Relaxed structures: Cmc21 Mg2PN3(100) on Pbam PbZrO3(011)

3 cells of Mg2PN3(100) on 1 of PbZrO3(011), with [010] along [100]; the film is strained by +4.3% and +2.2% in the plane and −1.8% along its normal. The learned potential PET-MAD placed the film on the substrate, for up to three pairs of terminations. DFT then relaxed up to 6 Å on each side of the interface, with the rest of the substrate held and the rest of the film rigid, and the same atoms of each slab alone.

The interface (48 Mg, 72 N, 72 O, 24 P, 24 Pb and 24 Zr atoms), relaxed in r2SCAN+rVV10:
264
Lattice="5.8805 0 0 0 14.369 0 0 0 51.84" pbc="T T F"
O 1.962 10.779 6.503
O 0.887 3.33 6.814
Pb 0.787 1.227 7.247
Pb 1.995 8.685 7.242
O 4.571 1.221 7.92
Zr 1.446 4.715 8.067
O 3.116 5.752 8.119
Zr 1.52 11.809 8.068
O 4.006 8.548 8.155
O 5.697 12.729 8.496
O 0.09 5.978 8.652
O 2.853 13.033 8.816
O 1.382 10.15 9.2
Zr 4.314 6.905 9.343
Pb 4.3 3.116 9.428
Zr 4.43 14.151 9.363
O 1.877 3.508 9.608
Pb 4.558 10.308 9.613
O 0.413 0.813 10.011
O 3.366 1.279 10.449
O 2.672 7.774 10.548
O 5.533 8.262 10.569
O 4.085 5.456 10.969
Zr 1.476 2.117 11.129
Zr 1.469 9.303 11.164
Pb 1.137 13.052 11.231
Pb 1.73 5.789 11.277
O 4.64 13.194 11.322
O 3.015 10.55 11.784
O 0.057 10.751 11.761
O 5.811 3.183 12.002
O 2.872 3.146 12.405
O 1.622 0.632 12.607
Pb 4.129 0.967 12.84
Zr 4.46 4.531 12.824
Pb 4.649 8.094 12.8
Zr 4.36 11.719 12.819
O 1.176 8.431 13.033
O 2.759 5.789 13.374
O 5.699 6.011 13.528
O 0.182 12.675 13.805
O 3.122 12.897 13.959
O 4.705 10.255 14.3
Pb 1.752 3.35 14.493
Zr 1.52 6.967 14.514
Pb 1.231 10.592 14.533
Zr 1.42 14.155 14.509
O 4.259 3.685 14.726
O 2.94 1.213 15.028
O 0 1.095 15.198
O 2.94 8.07 15.5
O 0 7.952 15.67
O 1.319 5.481 15.973
Zr 4.46 2.199 16.184
Pb 4.692 5.816 16.205
Zr 4.36 9.38 16.189
Pb 4.172 12.943 16.165
O 1.764 13.28 16.399
O 0.182 10.638 16.739
O 3.122 10.86 16.893
O 2.759 3.154 17.17
O 5.699 3.377 17.324
O 4.116 0.735 17.665
Pb 1.709 1.071 17.898
Zr 1.52 4.634 17.875
Pb 1.189 8.198 17.859
Zr 1.42 11.816 17.879
O 4.562 8.533 18.091
O 0 6.062 18.394
O 2.94 5.944 18.564
O 0 12.919 18.865
O 2.94 12.801 19.035
O 1.622 10.33 19.338
Pb 4.649 3.423 19.53
Zr 4.36 7.048 19.55
Pb 4.129 10.665 19.57
Zr 4.46 14.229 19.554
O 1.176 3.759 19.764
O 2.759 1.118 20.105
O 5.699 1.34 20.259
O 0.182 8.003 20.535
O 3.122 8.225 20.69
O 4.705 5.584 21.03
Zr 1.52 2.295 21.245
Zr 1.42 9.483 21.24
Pb 1.752 13.047 21.224
Pb 1.231 5.92 21.264
O 4.371 13.364 21.44
O 2.977 10.892 21.706
O 0.012 10.766 22.038
O 5.824 3.32 22.197
O 2.937 3.418 22.226
Pb 4.678 1.135 22.749
O 1.18 0.926 22.822
Zr 4.416 4.671 22.912
Pb 4.164 8.259 22.853
Zr 4.407 11.893 22.955
O 1.816 8.523 23.079
O 0.246 5.887 23.43
O 2.648 12.922 23.547
O 3.129 6.076 23.808
O 5.684 13.063 24.103
O 3.951 10.473 24.521
Pb 1.316 3.785 24.597
Zr 1.36 7.199 24.608
O 4.841 3.509 24.737
Pb 1.544 11.017 24.665
Zr 1.582 14.324 24.664
O 3.205 1.099 25.059
O 5.566 8.189 25.138
O 1.252 5.715 26.007
O 0.172 0.994 26.083
O 2.681 8.197 26.126
O 1.785 12.918 26.086
Zr 4.303 2.239 26.213
Zr 4.452 9.355 26.202
Pb 4.933 12.991 26.397
Pb 3.635 5.751 26.468
O 5.698 10.88 26.534
O 2.913 3.625 26.581
Mg 0.469 5.566 27.849
Mg 2.35 12.75 27.948
Mg 0.68 0.846 28.032
N 0.054 3.45 28.099
Mg 2.109 8.138 28.058
N 0.016 8.484 28.146
N 2.737 1.243 28.174
N 2.69 10.623 28.152
Mg 2.167 3.277 28.284
Mg 0.571 10.564 28.252
N 0.359 13.138 28.439
N 2.413 6.01 28.454
N 4.932 6.308 29.507
P 5.212 8.005 29.538
N 3.738 13.487 29.55
P 3.452 0.811 29.559
N 4.996 1.506 29.638
P 5.239 3.195 29.555
P 3.415 10.375 29.59
N 3.693 3.93 29.669
P 3.381 5.617 29.697
N 3.674 8.693 29.669
N 4.96 11.11 29.696
P 5.287 12.791 29.706
N 0.291 3.589 30.842
N 2.552 1.119 30.898
N 0.255 8.282 30.872
N 2.501 10.77 30.885
Mg 0.459 5.736 31.093
N 2.596 5.946 31.062
Mg 2.334 12.906 31.128
N 0.21 13.137 31.057
Mg 0.451 0.865 31.166
Mg 2.357 3.279 31.199
Mg 2.35 8.041 31.179
Mg 0.443 10.443 31.191
Mg 3.394 0.886 32.805
Mg 5.314 3.307 32.776
Mg 5.291 8.067 32.797
Mg 3.372 10.485 32.788
Mg 3.408 5.67 32.88
Mg 5.277 12.854 32.876
N 5.49 1.142 33.027
N 3.199 3.555 33.032
N 5.49 5.932 33.027
N 3.199 8.345 33.032
N 5.49 10.722 33.027
N 3.199 13.134 33.032
P 0.457 0.812 34.37
N 2.01 1.53 34.37
P 2.345 3.208 34.369
N 0.789 3.916 34.371
P 0.457 5.601 34.37
N 2.01 6.319 34.37
P 2.345 7.998 34.369
N 0.789 8.706 34.371
P 0.457 10.391 34.37
N 2.01 11.109 34.37
P 2.345 12.787 34.369
N 0.789 13.495 34.371
N 5.487 1.14 35.712
N 3.2 3.557 35.707
N 5.487 5.93 35.712
N 3.2 8.347 35.707
N 5.487 10.719 35.712
N 3.2 13.136 35.707
Mg 3.387 0.892 35.919
Mg 5.299 3.294 35.923
Mg 3.387 5.682 35.919
Mg 5.299 8.084 35.923
Mg 3.387 10.472 35.919
Mg 5.299 12.873 35.923
Mg 0.448 0.891 37.581
Mg 2.361 3.295 37.577
Mg 0.448 5.68 37.581
Mg 2.361 8.085 37.577
Mg 0.448 10.47 37.581
Mg 2.361 12.874 37.577
N 2.55 1.142 37.788
N 0.259 3.555 37.793
N 2.55 5.932 37.788
N 0.259 8.345 37.793
N 2.55 10.722 37.788
N 0.259 13.134 37.793
P 3.397 0.812 39.132
N 4.95 1.53 39.132
P 5.285 3.208 39.13
N 3.729 3.916 39.132
P 3.397 5.601 39.132
N 4.95 6.319 39.132
P 5.285 7.998 39.13
N 3.729 8.706 39.132
P 3.397 10.391 39.132
N 4.95 11.109 39.132
P 5.285 12.787 39.13
N 3.729 13.495 39.132
N 2.547 1.14 40.473
N 0.26 3.557 40.468
N 2.547 5.93 40.473
N 0.26 8.347 40.468
N 2.547 10.719 40.473
N 0.26 13.136 40.468
Mg 0.447 0.892 40.68
Mg 2.359 3.294 40.685
Mg 0.447 5.682 40.68
Mg 2.359 8.084 40.685
Mg 0.447 10.472 40.68
Mg 2.359 12.873 40.685
Mg 3.388 0.9 42.337
Mg 5.305 3.296 42.334
Mg 3.388 5.69 42.337
Mg 5.305 8.085 42.334
Mg 3.388 10.48 42.337
Mg 5.305 12.875 42.334
N 5.502 1.147 42.549
N 5.502 5.937 42.549
N 5.502 10.726 42.549
N 3.191 3.539 42.553
N 3.191 8.329 42.553
N 3.191 13.118 42.553
P 0.44 0.816 43.93
N 2.01 1.525 43.919
P 2.366 3.21 43.932
N 0.797 3.92 43.917
P 0.44 5.606 43.93
N 2.01 6.314 43.919
P 2.366 8 43.932
N 0.797 8.71 43.917
P 0.44 10.396 43.93
N 2.01 11.104 43.919
P 2.366 12.789 43.932
N 0.797 13.5 43.917
Mg 3.417 0.844 45.344
N 5.456 1.147 45.257
Mg 5.268 3.238 45.341
N 3.229 3.542 45.26
Mg 3.417 5.633 45.344
N 5.456 5.936 45.257
Mg 5.268 8.028 45.341
N 3.229 8.332 45.26
Mg 3.417 10.423 45.344
N 5.456 10.726 45.257
Mg 5.268 12.818 45.341
N 3.229 13.121 45.26

The strained slab of Cmc21 Mg2PN3(100) alone (48 Mg, 72 N and 24 P atoms), relaxed in r2SCAN+rVV10:
144
Lattice="5.8805 0 0 0 14.369 0 0 0 30.24" pbc="T T F"
Mg 0.48 0.807 6.54
Mg 2.319 3.208 6.54
Mg 0.491 5.632 6.538
Mg 2.32 8.051 6.543
Mg 0.479 10.44 6.544
Mg 2.331 12.806 6.545
N 2.516 1.123 6.604
N 0.29 3.548 6.602
N 2.522 5.964 6.607
N 0.278 8.351 6.609
N 2.529 10.716 6.611
N 0.284 13.09 6.606
P 3.389 0.808 7.935
N 4.953 1.52 7.934
P 5.3 3.208 7.925
N 3.733 3.919 7.931
P 3.389 5.607 7.927
N 4.955 6.314 7.946
P 5.3 8 7.938
P 3.388 10.389 7.947
P 5.3 12.78 7.946
N 3.735 8.708 7.969
N 4.952 11.099 7.972
N 3.737 13.493 7.957
N 2.568 1.155 9.307
N 0.238 3.533 9.306
N 2.566 5.922 9.31
N 0.25 8.318 9.313
N 2.557 10.729 9.314
N 0.248 13.131 9.31
Mg 0.449 0.91 9.532
Mg 2.364 3.307 9.531
Mg 0.444 5.687 9.531
Mg 2.362 8.068 9.539
Mg 0.45 10.46 9.54
Mg 2.358 12.87 9.54
Mg 3.391 0.894 11.187
Mg 5.293 3.287 11.187
Mg 3.392 5.679 11.19
Mg 5.293 8.073 11.189
Mg 3.391 10.471 11.188
Mg 5.295 12.868 11.186
N 5.489 1.141 11.399
N 3.198 3.553 11.403
N 5.489 5.93 11.399
N 3.198 8.343 11.403
N 5.489 10.72 11.399
N 3.198 13.133 11.403
P 0.456 0.81 12.742
N 2.009 1.528 12.742
P 2.344 3.206 12.741
N 0.788 3.914 12.742
P 0.456 5.6 12.742
N 2.009 6.318 12.742
P 2.344 7.996 12.741
N 0.788 8.704 12.742
P 0.456 10.389 12.742
N 2.009 11.107 12.742
P 2.344 12.786 12.741
N 0.788 13.494 12.742
N 5.486 1.138 14.084
N 3.199 3.555 14.078
N 5.486 5.928 14.084
N 3.199 8.345 14.078
N 5.486 10.718 14.084
N 3.199 13.134 14.078
Mg 3.386 0.891 14.29
Mg 5.298 3.292 14.295
Mg 3.386 5.68 14.29
Mg 5.298 8.082 14.295
Mg 3.386 10.47 14.29
Mg 5.298 12.872 14.295
Mg 2.36 3.293 15.948
Mg 2.36 8.083 15.948
Mg 2.36 12.873 15.948
Mg 0.447 0.889 15.952
Mg 0.447 5.679 15.952
Mg 0.447 10.469 15.952
N 2.549 1.141 16.16
N 0.258 3.553 16.164
N 2.549 5.93 16.16
N 0.258 8.343 16.164
N 2.549 10.72 16.16
N 0.258 13.133 16.164
P 3.396 0.81 17.503
N 4.949 1.528 17.503
P 5.284 3.206 17.502
N 3.728 3.914 17.504
P 3.396 5.6 17.503
N 4.949 6.318 17.503
P 5.284 7.996 17.502
N 3.728 8.704 17.504
P 3.396 10.389 17.503
N 4.949 11.107 17.503
P 5.284 12.786 17.502
N 3.728 13.494 17.504
N 2.546 1.138 18.845
N 0.259 3.555 18.84
N 2.546 5.928 18.845
N 0.259 8.345 18.84
N 2.546 10.718 18.845
N 0.259 13.134 18.84
Mg 0.446 0.891 19.052
Mg 2.358 3.292 19.056
Mg 0.446 5.68 19.052
Mg 2.358 8.082 19.056
Mg 0.446 10.47 19.052
Mg 2.358 12.872 19.056
Mg 3.387 0.899 20.709
Mg 5.304 3.294 20.706
Mg 3.387 5.688 20.709
Mg 5.304 8.084 20.706
Mg 3.387 10.478 20.709
Mg 5.304 12.873 20.706
N 5.501 1.145 20.921
N 3.19 3.537 20.925
N 5.501 5.935 20.921
N 3.19 8.327 20.925
N 5.501 10.725 20.921
N 3.19 13.117 20.925
P 0.439 0.815 22.302
N 2.009 1.523 22.291
P 2.365 3.208 22.303
N 0.796 3.919 22.289
P 0.439 5.604 22.302
N 2.009 6.313 22.291
P 2.365 7.998 22.303
N 0.796 8.709 22.289
P 0.439 10.394 22.302
N 2.009 11.102 22.291
P 2.365 12.788 22.303
N 0.796 13.498 22.289
N 5.455 1.145 23.629
N 3.228 3.54 23.632
N 5.455 5.935 23.629
N 3.228 8.33 23.632
N 5.455 10.724 23.629
N 3.228 13.12 23.632
Mg 3.416 0.842 23.716
Mg 5.267 3.237 23.713
Mg 3.416 5.632 23.716
Mg 5.267 8.026 23.713
Mg 3.416 10.422 23.716
Mg 5.267 12.816 23.713
